Relaxed structures from a DFT study of rutile TiO2 with 1 Al for Ti and 1 F for O in 8 formula units; lowest arrangement found, (001) film at +2% biaxial strain

They can include metastable forms, forms that only their symmetry keeps from distorting, and reference structures, such as a clean host or a free molecule. Many lattices were held, and may come from another functional. Learned potentials proposed many of the starting structures, and made any amorphous part.

A crystal, started in the rutile structure (AlTi7O15F), relaxed in PBEsol while clamped as a (001) film:
{"group": "Cm", "cell": {"a": 13.37, "b": 6.555, "c": 6.666, "beta": 119.79}, "sites": [["Al", "2a", 0.3712, 0.5, 0.3716], ["F", "2a", 0.4905, 0.5, 0.3008], ["O", "2a", 0.2471, 0, 0.5531], ["O", "2a", 0.2477, 0, 0.942], ["O", "2a", 0.2507, 0.5, 0.4426], ["O", "2a", 0.2512, 0.5, 0.0586], ["O", "2a", 0.4946, 0.5, 0.6773], ["O", "2a", 0.4972, 0, 0.7993], ["O", "2a", 0.4987, 0, 0.1916], ["O", "4b", 0.1213, 0.1935, 0.1205], ["O", "4b", 0.1232, 0.3039, 0.6232], ["O", "4b", 0.3727, 0.1967, 0.3713], ["O", "4b", 0.3743, 0.3056, 0.873], ["Ti", "2a", 0.1322, 0.5, 0.1511], ["Ti", "2a", 0.1352, 0, 0.648], ["Ti", "2a", 0.2482, 0.5, 0.773], ["Ti", "2a", 0.2487, 0, 0.2637], ["Ti", "2a", 0.3838, 0, 0.8791], ["Ti", "2a", 0.4952, 0, 0.4996], ["Ti", "2a", 0.4973, 0.5, 0.9551]]}

A crystal, started in the rutile structure (AlTi7O15F), relaxed in r2SCAN+rVV10 while clamped as a (001) film:
{"group": "Cm", "cell": {"a": 13.393, "b": 6.544, "c": 6.643, "beta": 119.68}, "sites": [["Al", "2a", 0.3712, 0.5, 0.372], ["F", "2a", 0.4899, 0.5, 0.2998], ["O", "2a", 0.2474, 0, 0.5535], ["O", "2a", 0.2475, 0, 0.9425], ["O", "2a", 0.2513, 0.5, 0.4433], ["O", "2a", 0.2519, 0.5, 0.0595], ["O", "2a", 0.4943, 0.5, 0.6774], ["O", "2a", 0.4977, 0, 0.8002], ["O", "2a", 0.499, 0, 0.1926], ["O", "4b", 0.1214, 0.1936, 0.1213], ["O", "4b", 0.1233, 0.3035, 0.6229], ["O", "4b", 0.3729, 0.1975, 0.3714], ["O", "4b", 0.3743, 0.3053, 0.8735], ["Ti", "2a", 0.1324, 0.5, 0.1505], ["Ti", "2a", 0.1346, 0, 0.6481], ["Ti", "2a", 0.2478, 0.5, 0.7712], ["Ti", "2a", 0.2486, 0, 0.2628], ["Ti", "2a", 0.3837, 0, 0.8776], ["Ti", "2a", 0.4946, 0, 0.4962], ["Ti", "2a", 0.4969, 0.5, 0.9566]]}

A crystal, started in the rutile structure (AlTi7O15F), relaxed in LDA while clamped as a (001) film:
{"group": "Cm", "cell": {"a": 13.261, "b": 6.501, "c": 6.588, "beta": 119.71}, "sites": [["Al", "2a", 0.3708, 0.5, 0.3719], ["F", "2a", 0.4907, 0.5, 0.2992], ["O", "2a", 0.2473, 0, 0.5537], ["O", "2a", 0.2479, 0, 0.9442], ["O", "2a", 0.2505, 0.5, 0.4455], ["O", "2a", 0.2509, 0.5, 0.0577], ["O", "2a", 0.4945, 0.5, 0.6782], ["O", "2a", 0.4982, 0, 0.8008], ["O", "2a", 0.4987, 0, 0.1932], ["O", "4b", 0.1213, 0.1941, 0.1215], ["O", "4b", 0.1228, 0.303, 0.6224], ["O", "4b", 0.3726, 0.1977, 0.3715], ["O", "4b", 0.3742, 0.3049, 0.8737], ["Ti", "2a", 0.132, 0.5, 0.1471], ["Ti", "2a", 0.1344, 0, 0.6474], ["Ti", "2a", 0.2484, 0.5, 0.7668], ["Ti", "2a", 0.2494, 0, 0.2623], ["Ti", "2a", 0.3833, 0, 0.8788], ["Ti", "2a", 0.4957, 0, 0.4979], ["Ti", "2a", 0.4979, 0.5, 0.9593]]}
